Relaxed structures: Fm-3m TiN(100) on Fm-3m MgSe(100)

8 cells of TiN(100) on 5 of MgSe(100), with [010] along [01-3]; the film is strained by +1.8% and +1.8% in the plane and −0.5% along its normal. The learned potential PET-MAD placed the film on the substrate, for up to three pairs of terminations. DFT then relaxed up to 6 Å on each side of the interface, with the rest of the substrate held and the rest of the film rigid, and the same atoms of each slab alone.

The interface (35 Mg, 48 N, 35 Se and 48 Ti atoms), relaxed in r2SCAN+rVV10:
166
Lattice="3.8544 7.7089 0 -7.7089 3.8544 0 0 0 43.2" pbc="T T F"
Se -1.921 1.92 6.609
Se -5.775 5.774 6.609
Se -1.921 5.774 6.609
Se 1.933 5.774 6.609
Se -1.921 9.629 6.609
Mg -3.849 3.851 6.823
Mg 0.005 3.851 6.823
Mg -3.849 7.705 6.823
Mg 0.005 7.705 6.823
Mg -3.849 11.56 6.823
Mg -1.926 1.928 9.346
Mg -5.781 5.783 9.346
Mg -1.926 5.783 9.346
Mg 1.928 5.783 9.346
Mg -1.926 9.637 9.346
Se -3.856 3.852 9.453
Se -0.002 3.852 9.453
Se -3.856 7.706 9.453
Se -0.002 7.706 9.453
Se 3.853 7.706 9.453
Mg 0 0 12.141
Se -1.927 1.927 12.141
Mg -3.854 3.854 12.141
Mg 0 3.854 12.141
Se -5.782 5.782 12.141
Se -1.927 5.782 12.141
Se 1.927 5.782 12.141
Mg -3.854 7.709 12.141
Mg 0 7.709 12.141
Se -1.927 9.636 12.141
Se 0 0 14.866
Mg -1.927 1.927 14.866
Se -3.854 3.854 14.866
Se 0 3.854 14.866
Mg -5.782 5.782 14.866
Mg -1.927 5.782 14.866
Mg 1.927 5.782 14.866
Se -3.854 7.709 14.866
Se 0 7.709 14.866
Mg -1.927 9.636 14.866
Mg 0 0 17.592
Se -1.927 1.927 17.592
Mg -3.854 3.854 17.592
Mg 0 3.854 17.592
Se -5.782 5.782 17.592
Se -1.927 5.782 17.592
Se 1.927 5.782 17.592
Mg -3.854 7.709 17.592
Mg 0 7.709 17.592
Se -1.927 9.636 17.592
Se 0.006 0.009 20.301
Mg -1.927 1.928 20.332
Se -3.86 3.848 20.302
Se -0.009 3.861 20.303
Se -3.855 7.71 20.315
Se 0.007 7.704 20.3
Mg 1.955 5.733 20.365
Mg -5.733 5.811 20.365
Mg -1.956 5.831 20.366
Mg -1.977 9.61 20.366
Mg 0.06 3.822 22.916
Mg -3.823 3.92 22.912
Mg 3.821 7.649 22.913
Mg -0.065 7.741 22.908
Se -1.928 1.926 23.025
Se 1.88 5.745 23.149
Se -1.968 9.681 23.149
Se -5.743 5.743 23.153
Se -1.891 5.824 23.152
Mg -3.865 7.716 23.654
N -3.876 7.724 25.834
N 0.894 2.921 26.038
N -2.929 4.786 26.042
N 2.882 6.804 26.041
N -0.943 8.673 26.045
N -1.952 1.943 26.124
N -5.805 3.866 26.06
Ti 1.842 4.939 26.088
Ti -4.945 5.732 26.085
N -0.022 5.795 26.06
Ti -1.887 6.656 26.088
Ti -2.808 9.711 26.09
Ti -0.092 1.007 26.208
Ti -3.814 2.875 26.213
Ti -1.018 3.804 26.211
Ti 0.968 7.79 26.21
N 1.907 4.841 28.108
N -4.851 5.799 28.108
N -1.955 6.749 28.109
Ti -3.878 7.717 28.094
N -2.905 9.647 28.11
N -0.029 0.982 28.152
Ti -1.947 1.935 28.234
N -3.872 2.902 28.153
Ti 1.021 2.945 28.159
Ti -5.811 3.876 28.171
N -0.991 3.863 28.152
Ti -2.963 4.917 28.16
Ti -0.023 5.801 28.171
Ti 2.911 6.685 28.162
N 0.943 7.729 28.153
Ti -1.065 8.635 28.163
Ti -0.046 0.988 30.238
Ti -3.855 2.896 30.239
Ti -0.999 3.846 30.238
Ti 1.871 4.856 30.207
Ti -4.864 5.764 30.207
Ti -1.919 6.736 30.208
N -3.88 7.725 30.222
Ti 0.948 7.746 30.238
Ti -2.89 9.681 30.208
N -1.952 1.942 30.301
N 0.947 2.912 30.259
N -5.805 3.868 30.269
N -2.919 4.839 30.26
N -0.023 5.794 30.269
N 2.872 6.751 30.262
N -0.995 8.684 30.261
N -0.022 0.978 32.324
N -3.877 2.905 32.324
N -0.986 3.869 32.324
N 1.905 4.832 32.324
N -4.84 5.796 32.324
N -1.949 6.76 32.324
N 0.941 7.723 32.324
N -2.913 9.65 32.324
Ti -1.952 1.942 32.35
Ti 0.938 2.905 32.35
Ti -5.807 3.869 32.35
Ti -2.916 4.832 32.35
Ti -0.025 5.796 32.35
Ti 2.866 6.76 32.35
Ti -3.88 7.723 32.35
Ti -0.989 8.687 32.35
Ti -0.024 0.976 34.42
N -1.95 1.941 34.44
Ti -3.878 2.904 34.42
N 0.941 2.904 34.44
N -5.804 3.868 34.44
Ti -0.987 3.867 34.42
N -2.913 4.832 34.44
Ti 1.903 4.831 34.42
Ti -4.842 5.795 34.42
N -0.023 5.795 34.44
Ti -1.951 6.758 34.42
N 2.868 6.759 34.44
N -3.877 7.722 34.44
Ti 0.94 7.722 34.42
N -0.986 8.686 34.44
Ti -2.915 9.649 34.42
Ti -1.949 1.94 36.403
Ti 0.942 2.903 36.403
Ti -5.803 3.867 36.403
Ti -2.913 4.83 36.403
Ti -0.022 5.794 36.403
Ti 2.869 6.758 36.403
Ti -3.876 7.721 36.403
Ti -0.985 8.685 36.403
N -0.02 0.979 36.567
N -3.875 2.906 36.567
N -0.984 3.87 36.567
N 1.907 4.833 36.567
N -4.838 5.797 36.567
N -1.947 6.76 36.567
N 0.944 7.724 36.567
N -2.911 9.651 36.567

The strained slab of Fm-3m TiN(100) alone (48 N and 48 Ti atoms), relaxed in r2SCAN+rVV10:
96
Lattice="3.8544 7.7089 0 -7.7089 3.8544 0 0 0 24" pbc="T T F"
N -1.949 1.945 6.725
N 0.941 2.908 6.724
N -5.804 3.871 6.725
N -2.913 4.835 6.725
N -0.022 5.799 6.725
N 2.869 6.763 6.725
N -3.876 7.727 6.724
N -0.986 8.69 6.725
Ti -0.022 0.98 6.878
Ti -3.877 2.908 6.878
Ti -0.985 3.871 6.878
Ti 1.905 4.835 6.878
Ti -4.841 5.799 6.877
Ti -1.95 6.762 6.878
Ti 0.941 7.726 6.877
Ti -2.913 9.653 6.878
N -0.022 0.981 8.843
N -3.876 2.908 8.843
N -0.985 3.872 8.843
N 1.905 4.835 8.843
N -4.84 5.799 8.843
N -1.949 6.763 8.843
N 0.942 7.726 8.843
N -2.913 9.653 8.843
Ti -1.951 1.943 8.891
Ti 0.944 2.907 8.891
Ti -5.802 3.874 8.891
Ti -2.915 4.836 8.891
Ti -0.021 5.801 8.891
Ti 2.867 6.764 8.891
Ti -3.878 7.724 8.891
Ti -0.983 8.689 8.891
Ti -0.022 0.98 10.937
Ti -3.877 2.909 10.937
Ti -0.986 3.873 10.937
Ti 1.905 4.836 10.937
Ti -4.84 5.799 10.937
Ti -1.949 6.762 10.937
Ti 0.942 7.726 10.937
Ti -2.913 9.654 10.937
N -1.949 1.945 10.981
N 0.941 2.909 10.981
N -5.804 3.872 10.981
N -2.913 4.835 10.981
N -0.022 5.799 10.981
N 2.869 6.763 10.981
N -3.876 7.727 10.981
N -0.986 8.69 10.981
N -0.02 0.982 13.038
N -3.875 2.909 13.038
N -0.984 3.872 13.038
N 1.907 4.836 13.038
N -4.838 5.8 13.038
N -1.948 6.763 13.038
N 0.943 7.727 13.038
N -2.911 9.654 13.038
Ti -1.951 1.945 13.064
Ti 0.94 2.909 13.064
Ti -5.805 3.872 13.064
Ti -2.914 4.836 13.064
Ti -0.023 5.8 13.064
Ti 2.867 6.763 13.064
Ti -3.878 7.727 13.064
Ti -0.987 8.69 13.064
Ti -0.022 0.98 15.133
Ti -3.877 2.907 15.133
Ti -0.986 3.871 15.133
Ti 1.905 4.835 15.133
Ti -4.84 5.798 15.133
Ti -1.949 6.762 15.133
Ti 0.942 7.725 15.133
Ti -2.913 9.652 15.133
N -1.948 1.944 15.153
N 0.943 2.908 15.153
N -5.802 3.872 15.153
N -2.912 4.835 15.153
N -0.021 5.799 15.153
N 2.87 6.762 15.153
N -3.875 7.726 15.153
N -0.984 8.69 15.153
Ti -1.947 1.943 17.116
Ti 0.944 2.907 17.116
Ti -5.802 3.87 17.116
Ti -2.911 4.834 17.116
Ti -0.02 5.798 17.116
Ti 2.871 6.761 17.116
Ti -3.874 7.725 17.116
Ti -0.984 8.688 17.116
N -0.018 0.982 17.28
N -3.873 2.909 17.28
N -0.982 3.873 17.28
N 1.909 4.837 17.28
N -4.836 5.8 17.28
N -1.945 6.764 17.28
N 0.945 7.728 17.28
N -2.909 9.655 17.28
